Relaxed structures: I41/amd Mo2N(001) on P21/m HfTe3(001)

4 cells of Mo2N(001) on 3 of HfTe3(001), with [110] along [100]; the film is strained by −1.9% and −2.0% in the plane and +4.5% along its normal. The learned potential PET-MAD placed the film on the substrate, for up to three pairs of terminations. DFT then relaxed up to 6 Å on each side of the interface, with the rest of the substrate held and the rest of the film rigid, and the same atoms of each slab alone.

The interface (12 Hf, 48 Mo, 24 N and 36 Te atoms), relaxed in r2SCAN+rVV10:
120
Lattice="0 5.9016 0 -11.7908 0 0 0 0 43.2" pbc="T T F"
Te -10.805 0.894 6.674
Te -6.874 0.894 6.674
Te -2.944 0.894 6.674
Te -10.809 3.73 6.705
Te -6.878 3.73 6.705
Te -2.948 3.73 6.705
Hf -8.841 2.304 8.355
Hf -4.911 2.304 8.355
Hf -0.981 2.304 8.355
Te -8.842 5.257 9.513
Te -4.912 5.257 9.513
Te -0.982 5.257 9.513
Te -10.808 2.299 10.543
Te -6.878 2.299 10.543
Te -2.948 2.299 10.543
Hf -10.808 5.257 11.692
Hf -6.878 5.257 11.692
Hf -2.948 5.257 11.692
Te -8.843 3.837 13.337
Te -4.913 3.837 13.337
Te -0.983 3.837 13.337
Te -8.843 0.747 13.391
Te -4.913 0.747 13.391
Te -0.983 0.747 13.391
Te -10.808 2.324 16.731
Te -6.878 2.324 16.731
Te -2.948 2.324 16.731
Te -10.808 5.136 16.786
Te -6.878 5.136 16.786
Te -2.948 5.136 16.786
Hf -8.843 3.716 18.431
Hf -4.913 3.716 18.431
Hf -0.983 3.716 18.431
Te -8.849 0.768 19.563
Te -4.868 0.767 19.617
Te -1.021 0.766 19.633
Te -10.813 3.714 20.569
Te -6.878 3.713 20.56
Te -2.945 3.716 20.642
Hf -10.8 0.772 21.708
Hf -6.889 0.763 21.689
Hf -2.962 0.762 21.854
Te -8.835 2.241 23.322
Te -8.845 5.173 23.297
Te -5.008 2.265 23.38
Te -0.884 2.259 23.424
Te -5.011 5.18 23.402
Te -0.89 5.193 23.448
N -10.258 0.769 25.948
N -7.278 3.722 25.9
N -4.326 0.772 26.065
Mo -5.77 2.263 26.131
N -1.414 3.719 26.08
Mo -8.774 5.196 26.092
Mo -11.772 2.216 26.151
Mo -8.765 2.241 26.161
Mo -11.755 5.214 26.212
Mo -5.783 5.186 26.195
Mo -2.861 5.206 26.206
Mo -2.861 2.236 26.256
Mo -7.292 0.768 27.851
Mo -1.391 0.772 27.926
Mo -10.23 3.715 27.87
Mo -4.341 3.709 27.911
Mo -10.237 0.764 28.05
Mo -7.298 3.729 28.017
Mo -4.354 0.787 28.13
Mo -1.391 3.715 28.14
N -8.764 5.197 28.242
N -11.69 2.246 28.266
N -5.848 2.252 28.257
N -2.877 5.198 28.259
N -7.302 0.772 30.037
N -10.23 3.72 30.044
N -1.391 0.77 30.079
N -4.357 3.726 30.071
Mo -8.764 2.244 30.189
Mo -2.874 2.25 30.192
Mo -11.702 5.188 30.189
Mo -5.83 5.212 30.19
Mo -11.715 2.255 30.362
Mo -5.832 2.252 30.357
Mo -8.772 5.203 30.351
Mo -2.879 5.202 30.362
Mo -10.24 0.774 32.045
Mo -4.345 0.774 32.045
Mo -7.292 3.724 32.045
Mo -1.397 3.724 32.045
Mo -7.304 0.774 32.22
Mo -1.409 0.774 32.22
Mo -10.252 3.725 32.22
Mo -4.356 3.725 32.22
N -8.772 2.255 32.29
N -2.876 2.255 32.29
N -11.72 5.206 32.29
N -5.824 5.206 32.29
N -10.242 0.771 34.153
N -4.346 0.771 34.153
N -7.294 3.722 34.153
N -1.399 3.722 34.153
Mo -11.721 2.259 34.287
Mo -5.826 2.259 34.287
Mo -8.773 5.209 34.287
Mo -2.878 5.209 34.287
Mo -8.773 2.251 34.42
Mo -2.878 2.251 34.42
Mo -11.721 5.202 34.42
Mo -5.826 5.202 34.42
Mo -7.246 0.729 36.157
Mo -1.351 0.729 36.157
Mo -10.298 0.805 36.175
Mo -4.402 0.805 36.175
Mo -10.194 3.679 36.157
Mo -4.299 3.679 36.157
Mo -7.35 3.756 36.175
Mo -1.454 3.756 36.175
N -11.761 2.299 36.512
N -5.866 2.299 36.512
N -8.814 5.25 36.512
N -2.918 5.25 36.512

The strained slab of I41/amd Mo2N(001) alone (48 Mo and 24 N atoms), relaxed in r2SCAN+rVV10:
72
Lattice="0 5.9016 0 -11.7908 0 0 0 0 24" pbc="T T F"
N -10.229 0.764 6.665
N -4.333 0.764 6.665
N -7.281 3.715 6.665
N -1.385 3.715 6.665
Mo -11.703 2.238 6.986
Mo -8.756 2.24 7.045
Mo -5.808 2.238 6.986
Mo -2.861 2.24 7.045
Mo -11.703 5.191 7.045
Mo -8.755 5.189 6.986
Mo -5.808 5.191 7.045
Mo -2.86 5.189 6.986
Mo -7.28 0.762 8.712
Mo -1.384 0.762 8.712
Mo -10.227 3.712 8.712
Mo -4.332 3.712 8.712
Mo -10.231 0.768 8.863
Mo -4.336 0.768 8.862
Mo -7.284 3.718 8.863
Mo -1.388 3.718 8.863
N -11.706 2.243 9.026
N -5.811 2.243 9.026
N -8.759 5.193 9.026
N -2.863 5.193 9.026
N -7.283 0.764 10.872
N -1.387 0.764 10.872
N -10.23 3.715 10.873
N -4.335 3.715 10.872
Mo -8.755 2.241 10.997
Mo -2.86 2.241 10.997
Mo -11.703 5.191 10.997
Mo -5.808 5.191 10.997
Mo -11.708 2.243 11.17
Mo -5.813 2.243 11.17
Mo -8.76 5.194 11.17
Mo -2.865 5.194 11.17
Mo -10.227 0.764 12.853
Mo -4.331 0.764 12.853
Mo -7.279 3.715 12.853
Mo -1.383 3.715 12.853
Mo -7.29 0.765 13.028
Mo -1.395 0.765 13.028
Mo -10.238 3.715 13.028
Mo -4.343 3.715 13.028
N -8.758 2.245 13.098
N -2.863 2.245 13.098
N -11.706 5.196 13.098
N -5.811 5.196 13.098
N -10.228 0.761 14.961
N -4.333 0.761 14.961
N -7.281 3.712 14.961
N -1.385 3.712 14.961
Mo -11.708 2.249 15.095
Mo -5.812 2.249 15.095
Mo -8.76 5.199 15.095
Mo -2.865 5.199 15.095
Mo -8.76 2.241 15.228
Mo -2.864 2.241 15.228
Mo -11.708 5.192 15.228
Mo -5.812 5.192 15.228
Mo -7.233 0.719 16.964
Mo -1.337 0.719 16.964
Mo -10.284 0.795 16.983
Mo -4.389 0.795 16.983
Mo -10.181 3.669 16.964
Mo -7.336 3.746 16.983
Mo -4.285 3.669 16.964
Mo -1.441 3.746 16.983
N -11.748 2.289 17.32
N -5.853 2.289 17.32
N -8.8 5.24 17.32
N -2.905 5.24 17.32
